Relaxed structures: CsAgCdTe2

The amount of Bi in CsAgCdTe2 was varied, by putting it in place of one Te atom in cells of 25 and 10 atoms. In each cell the atoms and the lattice relaxed.

CsAgCdTe2 (I-4m2), relaxed in vdW-DF3-opt1 (Quantum ESPRESSO):
{"group": "I-4m2", "cell": {"a": 4.564, "c": 15.512}, "sites": [["Ag", "2d", 0, 0.5, 0.75], ["Cd", "2c", 0, 0.5, 0.25], ["Cs", "2a", 0, 0, 0], ["Te", "4e", 0, 0, 0.3647]]}

CsAgCdTe2 (I-4m2), relaxed in LDA (GPAW):
{"group": "I-4m2", "cell": {"a": 4.472, "c": 15.284}, "sites": [["Ag", "2d", 0, 0.5, 0.75], ["Cd", "2c", 0, 0.5, 0.25], ["Cs", "2a", 0, 0, 0], ["Te", "4e", 0, 0, 0.3638]]}

CsAgCdTe2 (I-4m2), relaxed in vdW-DF-C09 (SIESTA):
{"group": "I-4m2", "cell": {"a": 4.547, "c": 15.386}, "sites": [["Ag", "2d", 0, 0.5, 0.75], ["Cd", "2c", 0, 0.5, 0.25], ["Cs", "2a", 0, 0, 0], ["Te", "4e", 0, 0, 0.3667]]}

Bi substituting for Te in CsAgCdTe2 (I-4m2), 10% Bi, spin-polarized, relaxed in r2SCAN (VASP):
25
Lattice="9.1327 -4.6843 0 4.5601 9.356 0 -6.8464 -2.3359 8.0825" pbc="T T T"
Cs 4.536 0.076 0.045
Cs 4.589 9.278 0.045
Cs 9.164 0.067 0.059
Cs 9.094 4.602 0.059
Te 2.276 -2.322 2.245
Te 2.289 2.32 2.245
Te 6.849 -2.343 2.271
Te 6.825 2.3 2.27
Te 2.3 7.054 2.27
Ag 2.43 4.675 3.927
Ag 6.695 4.679 3.927
Cd 4.554 -2.347 4.027
Ag -2.35 0.005 4.037
Ag 2.283 -0.001 4.016
Ag 6.915 -0.008 4.037
Cd 0.011 2.344 4.027
Cd 9.129 2.335 4.012
Cd 0.018 -2.43 4.137
Cd 4.547 2.427 4.137
Te 4.407 -4.695 5.757
Te -0.036 0.037 5.77
Te 4.602 -0.039 5.77
Te 0.158 4.693 5.757
Bi 4.563 4.677 5.998
Cs -2.284 2.341 8.059

Bi substituting for Te in CsAgCdTe2 (I-4m2), 10% Bi, spin-polarized, relaxed in PBEsol (VASP):
25
Lattice="8.97 -4.6036 0 4.4793 9.196 0 -6.7246 -2.2962 7.8692" pbc="T T T"
Cs 4.453 0.075 0.039
Cs 4.511 9.119 0.039
Cs 9.003 0.069 0.05
Cs 8.93 4.521 0.05
Te 2.236 -2.291 2.146
Te 6.727 -2.303 2.148
Te 2.248 2.288 2.146
Te 6.699 2.267 2.171
Te 2.264 6.926 2.171
Cd 4.478 -2.314 3.917
Ag -2.296 0.01 3.913
Ag 2.242 -0.001 3.896
Ag 6.78 -0.012 3.913
Cd 0.006 2.311 3.917
Cd 8.967 2.295 3.907
Ag 2.366 4.602 3.868
Ag 6.597 4.592 3.868
Cd 0.023 -2.397 4.031
Cd 4.46 2.394 4.031
Te -0.032 0.035 5.648
Te 4.516 -0.038 5.648
Te 4.362 -4.615 5.651
Te 0.122 4.613 5.651
Bi 4.482 4.597 5.899
Cs -2.243 2.301 7.848

Bi substituting for Te in CsAgCdTe2 (I-4m2), 10% Bi, spin-polarized, relaxed in vdW-DF-C09 (SIESTA):
25
Lattice="8.95 -4.6111 0 4.462 9.1967 0 -6.706 -2.2928 7.7727" pbc="T T T"
Cs 4.445 0.073 0.029
Cs 4.49 9.119 0.029
Cs 8.974 0.061 0.06
Cs 8.91 4.519 0.06
Te 2.241 -2.289 2.049
Te 2.232 2.284 2.049
Te 6.711 -2.308 2.063
Te 6.681 2.257 2.084
Te 2.254 6.935 2.084
Ag 2.236 -0.003 3.844
Ag 2.378 4.598 3.794
Ag 6.557 4.594 3.794
Cd 4.466 -2.314 3.876
Ag -2.287 0.01 3.87
Ag 6.759 -0.015 3.87
Cd 0.006 2.309 3.876
Cd 8.942 2.29 3.869
Cd 0.03 -2.383 3.984
Cd 4.443 2.378 3.984
Te 4.333 -4.615 5.646
Te 0.139 4.61 5.646
Te -0.027 0.039 5.654
Te 4.499 -0.044 5.654
Bi 4.467 4.596 5.878
Cs -2.239 2.303 7.757

Bi substituting for Te in CsAgCdTe2 (I-4m2), 25% Bi, relaxed in r2SCAN (VASP):
10
Lattice="4.5094 4.6691 0 4.5078 -4.6677 0 -2.2547 -2.3346 -8.2172" pbc="T T T"
Cs 2.254 -2.334 -8.168
Cs 2.255 2.335 -8.125
Te 0 0 -5.941
Te 4.509 0.001 -5.934
Ag 0.081 -2.333 -4.159
Ag 4.426 -2.335 -4.159
Cd 2.256 -4.552 -4.083
Cd 2.252 -0.115 -4.083
Te 2.255 2.335 -2.457
Bi 2.254 -2.334 -2.195

Bi substituting for Te in CsAgCdTe2 (I-4m2), 25% Bi, relaxed in PBEsol (VASP):
10
Lattice="4.4422 4.566 0 4.4454 -4.5691 0 -2.2211 -2.283 -8.0264" pbc="T T T"
Cs 2.223 -2.285 -7.976
Cs 2.221 2.283 -7.936
Te 0 0 -5.838
Te 4.444 -0.002 -5.834
Ag 0.073 -2.283 -4.064
Ag 4.373 -2.286 -4.064
Cd 2.226 -4.464 -3.994
Cd 2.22 -0.105 -3.994
Te 2.221 2.283 -2.359
Bi 2.223 -2.285 -2.1

Bi substituting for Te in CsAgCdTe2 (I-4m2), 25% Bi, relaxed in vdW-DF3-opt1 (Quantum ESPRESSO):
10
Lattice="4.4424 4.6058 0 4.4395 -4.6031 0 -2.2212 -2.3029 -7.9507" pbc="T T T"
Cs 2.22 -2.302 -7.903
Cs 2.221 2.303 -7.866
Te 0 0 -5.822
Te 4.441 0.001 -5.818
Ag 0.076 -2.301 -4.03
Ag 4.364 -2.302 -4.03
Cd 2.221 -4.494 -3.944
Cd 2.219 -0.109 -3.944
Te 2.221 2.303 -2.296
Bi 2.22 -2.302 -2.05

Bi substituting for Te in CsAgCdTe2 (I-4m2), 25% Bi, relaxed in LDA (GPAW):
10
Lattice="4.3633 4.4858 0 4.3653 -4.4879 0 -2.1816 -2.2429 -7.8783" pbc="T T T"
Cs 2.183 -2.244 -7.833
Cs 2.182 2.243 -7.796
Te 0 0 -5.746
Te 4.364 -0.001 -5.738
Ag 0.074 -2.241 -3.99
Ag 4.291 -2.247 -3.99
Cd 2.186 -4.386 -3.918
Cd 2.18 -0.102 -3.918
Te 2.182 2.243 -2.299
Bi 2.183 -2.244 -2.041

Bi substituting for Te in CsAgCdTe2 (I-4m2), 25% Bi, relaxed in vdW-DF-C09 (SIESTA):
10
Lattice="4.3693 4.6437 0 4.3713 -4.6457 0 -2.1847 -2.3219 -7.8851" pbc="T T T"
Cs 2.186 -2.323 -7.822
Cs 2.185 2.322 -7.797
Te 0 0 -5.808
Te 4.37 -0.001 -5.811
Ag 0.056 -2.327 -4.037
Ag 4.315 -2.318 -4.037
Cd 2.187 -4.54 -3.885
Cd 2.184 -0.105 -3.885
Te 2.185 2.322 -2.227
Bi 2.186 -2.323 -2.002
